Relaxed structures: Ta3Mo8

Films of Ta3Mo8 were cut with (001), (100) or (110) faces. Each has the bulk's composition, and bare surfaces. Indices refer to the conventional cell of the ordered crystal (C2/m). On the cubic axes of the simpler crystal in which Mo and Ta aren't told apart, (001) is of the type {433}, (100) is of the type {611} and (110) is of the type {653}. The in-plane lattice was held at the bulk's, and all atoms relaxed.

Ta3Mo8 (C2/m), relaxed in r2SCAN+rVV10:
{"group": "C2/m", "cell": {"a": 13.119, "b": 4.491, "c": 6.938, "beta": 120.16}, "sites": [["Mo", "4i", 0.0436, 0.5, 0.7285], ["Mo", "4i", 0.088, 0, 0.4566], ["Mo", "4i", 0.1363, 0.5, 0.179], ["Mo", "4i", 0.1832, 0, 0.9054], ["Ta", "2a", 0, 0, 0], ["Ta", "4i", 0.2285, 0.5, 0.6367]]}

The (001) surface of Ta3Mo8 (C2/m), 11.9 Å film, relaxed in r2SCAN:
22
Lattice="4.5015 0 0 -2.2507 6.5765 0 0 0 24.4178" pbc="T T F"
Mo 2.251 3.565 6.713
Ta 2.251 0.766 7.147
Mo 0 4.567 7.693
Mo 0 1.896 8.123
Mo 2.251 5.854 8.56
Ta 2.251 3.077 9.197
Mo 2.251 0.347 9.747
Mo 0 4.255 10.278
Mo 0 1.564 10.825
Ta 2.251 5.389 11.378
Mo 2.251 2.638 11.947
Mo 2.251 0.028 12.471
Ta 0 3.854 13.04
Mo 0 1.102 13.593
Mo 2.251 4.987 14.139
Mo 2.251 2.319 14.671
Ta 0 6.166 15.221
Mo 0 3.388 15.858
Mo 0 0.77 16.295
Mo 2.251 4.675 16.725
Ta 2.251 1.9 17.271
Mo 0 5.678 17.704

The (001) surface of Ta3Mo8 (C2/m), 11.9 Å film, relaxed in PBEsol:
22
Lattice="4.4742 0 0 -2.2371 6.5287 0 0 0 24.4178" pbc="T T F"
Mo 2.237 3.521 6.751
Ta 2.237 0.767 7.17
Mo 0 4.531 7.716
Mo 0 1.881 8.148
Mo 2.237 5.803 8.585
Ta 2.237 3.051 9.228
Mo 2.237 0.345 9.759
Mo 0 4.225 10.295
Mo 0 1.548 10.835
Ta 2.237 5.355 11.378
Mo 2.237 2.622 11.949
Mo 2.237 0.024 12.469
Ta 0 3.82 13.04
Mo 0 1.098 13.583
Mo 2.237 4.95 14.123
Mo 2.237 2.301 14.659
Ta 0 6.124 15.19
Mo 0 3.372 15.833
Mo 0 0.765 16.27
Mo 2.237 4.645 16.702
Ta 2.237 1.88 17.248
Mo 0 5.654 17.667

The (001) surface of Ta3Mo8 (C2/m), 11.9 Å film, relaxed in r2SCAN+rVV10:
22
Lattice="4.4907 0 0 -2.2453 6.5597 0 0 0 24.4178" pbc="T T F"
Mo 2.245 3.557 6.72
Ta 2.245 0.763 7.149
Mo 0 4.557 7.701
Mo 0 1.892 8.129
Mo 2.245 5.839 8.568
Ta 2.245 3.068 9.204
Mo 2.245 0.346 9.753
Mo 0 4.244 10.284
Mo 0 1.559 10.829
Ta 2.245 5.375 11.38
Mo 2.245 2.633 11.947
Mo 2.245 0.026 12.471
Ta 0 3.843 13.038
Mo 0 1.1 13.589
Mo 2.245 4.975 14.134
Mo 2.245 2.313 14.664
Ta 0 6.151 15.213
Mo 0 3.38 15.85
Mo 0 0.767 16.289
Mo 2.245 4.662 16.717
Ta 2.245 1.896 17.268
Mo 0 5.662 17.698

The (100) surface of Ta3Mo8 (C2/m), 11.3 Å film, relaxed in r2SCAN:
22
Lattice="4.5015 0 0 0 6.9552 0 0 0 23.8047" pbc="T T F"
Ta 0 6.431 6.635
Mo 2.251 1.147 7.085
Mo 0 3.837 7.616
Mo 2.251 5.903 8.05
Mo 0 1.178 8.567
Ta 2.251 3.328 9.045
Mo 0 5.478 9.545
Mo 2.251 0.714 10.075
Mo 0 2.973 10.625
Mo 2.251 5.187 11.145
Ta 0 0.397 11.668
Ta 2.251 2.58 12.136
Mo 0 4.745 12.66
Mo 2.251 0.004 13.18
Mo 0 2.262 13.73
Mo 2.251 4.454 14.26
Ta 0 6.604 14.76
Mo 2.251 1.798 15.238
Mo 0 4.029 15.755
Mo 2.251 6.095 16.189
Mo 0 1.83 16.719
Ta 2.251 3.501 17.17

The (100) surface of Ta3Mo8 (C2/m), 11.3 Å film, relaxed in PBEsol:
22
Lattice="4.4742 0 0 0 6.9065 0 0 0 23.8047" pbc="T T F"
Ta 0 6.376 6.674
Mo 2.237 1.16 7.131
Mo 0 3.802 7.641
Mo 2.237 5.853 8.077
Mo 0 1.175 8.59
Ta 2.237 3.303 9.057
Mo 0 5.449 9.569
Mo 2.237 0.713 10.092
Mo 0 2.95 10.632
Mo 2.237 5.141 11.149
Ta 0 0.389 11.663
Ta 2.237 2.568 12.142
Mo 0 4.721 12.656
Mo 2.237 0.006 13.173
Mo 0 2.243 13.713
Mo 2.237 4.413 14.236
Ta 0 6.56 14.747
Mo 2.237 1.781 15.215
Mo 0 4.01 15.727
Mo 2.237 6.06 16.164
Mo 0 1.796 16.674
Ta 2.237 3.487 17.131

The (100) surface of Ta3Mo8 (C2/m), 11.3 Å film, relaxed in r2SCAN+rVV10:
22
Lattice="4.4907 0 0 0 6.9381 0 0 0 23.8047" pbc="T T F"
Ta 0 6.412 6.642
Mo 2.245 1.15 7.094
Mo 0 3.821 7.62
Mo 2.245 5.886 8.058
Mo 0 1.176 8.575
Ta 2.245 3.319 9.051
Mo 0 5.467 9.552
Mo 2.245 0.714 10.08
Mo 0 2.966 10.627
Mo 2.245 5.174 11.146
Ta 0 0.395 11.668
Ta 2.245 2.575 12.137
Mo 0 4.734 12.658
Mo 2.245 0.004 13.178
Mo 0 2.256 13.725
Mo 2.245 4.441 14.253
Ta 0 6.588 14.754
Mo 2.245 1.793 15.229
Mo 0 4.022 15.746
Mo 2.245 6.086 16.184
Mo 0 1.82 16.711
Ta 2.245 3.496 17.162

The (110) surface of Ta3Mo8 (C2/m), 8.3 Å film, relaxed in r2SCAN:
22
Lattice="6.9552 0.0039 0 -3.3073 6.1138 0 0 0 20.957" pbc="T T F"
Mo 2.103 0.308 6.775
Mo 3.398 5.41 7.009
Ta 0.699 4.459 7.331
Mo -1.908 3.601 7.734
Mo 2.587 2.584 8.046
Ta 0.016 1.651 8.358
Mo 4.358 0.734 8.697
Mo -1.448 5.853 9.149
Ta 2.914 4.914 9.512
Mo 0.365 3.922 9.886
Mo 4.775 2.952 10.28
Mo 2.183 2.029 10.677
Mo -0.362 1.055 11.071
Ta 4.044 0.067 11.445
Mo -1.856 5.238 11.808
Mo 2.6 4.247 12.26
Ta -0.013 3.327 12.599
Mo 4.371 2.397 12.911
Mo 1.911 1.377 13.223
Ta 6.259 0.522 13.626
Mo 0.252 5.685 13.948
Mo -2.1 4.669 14.182

The (110) surface of Ta3Mo8 (C2/m), 8.3 Å film, relaxed in PBEsol:
22
Lattice="6.9065 0.0079 0 -3.2805 6.0718 0 0 0 20.957" pbc="T T F"
Mo 2.099 0.302 6.795
Mo 3.374 5.375 7.039
Ta 0.7 4.439 7.34
Mo -1.888 3.575 7.749
Mo 2.571 2.565 8.058
Ta 0.016 1.641 8.369
Mo 4.331 0.729 8.708
Mo -1.437 5.813 9.163
Ta 2.898 4.879 9.528
Mo 0.366 3.897 9.89
Mo 4.743 2.935 10.283
Mo 2.17 2.017 10.674
Mo -0.36 1.048 11.067
Ta 4.014 0.074 11.429
Mo -1.838 5.204 11.794
Mo 2.581 4.224 12.249
Ta -0.01 3.304 12.588
Mo 4.341 2.387 12.899
Mo 1.894 1.369 13.208
Ta 6.212 0.513 13.617
Mo 0.258 5.649 13.918
Mo -2.094 4.642 14.162

The (110) surface of Ta3Mo8 (C2/m), 8.3 Å film, relaxed in r2SCAN+rVV10:
22
Lattice="6.9381 0.004 0 -3.299 6.0982 0 0 0 20.957" pbc="T T F"
Mo 2.1 0.311 6.777
Mo 3.387 5.399 7.013
Ta 0.698 4.449 7.331
Mo -1.901 3.591 7.735
Mo 2.581 2.579 8.05
Ta 0.016 1.647 8.362
Mo 4.348 0.731 8.7
Mo -1.445 5.839 9.152
Ta 2.907 4.901 9.515
Mo 0.364 3.913 9.887
Mo 4.763 2.945 10.28
Mo 2.178 2.024 10.677
Mo -0.361 1.051 11.07
Ta 4.034 0.067 11.442
Mo -1.851 5.224 11.805
Mo 2.593 4.237 12.257
Ta -0.013 3.317 12.595
Mo 4.36 2.39 12.907
Mo 1.904 1.374 13.222
Ta 6.243 0.519 13.626
Mo 0.255 5.668 13.944
Mo -2.097 4.653 14.18
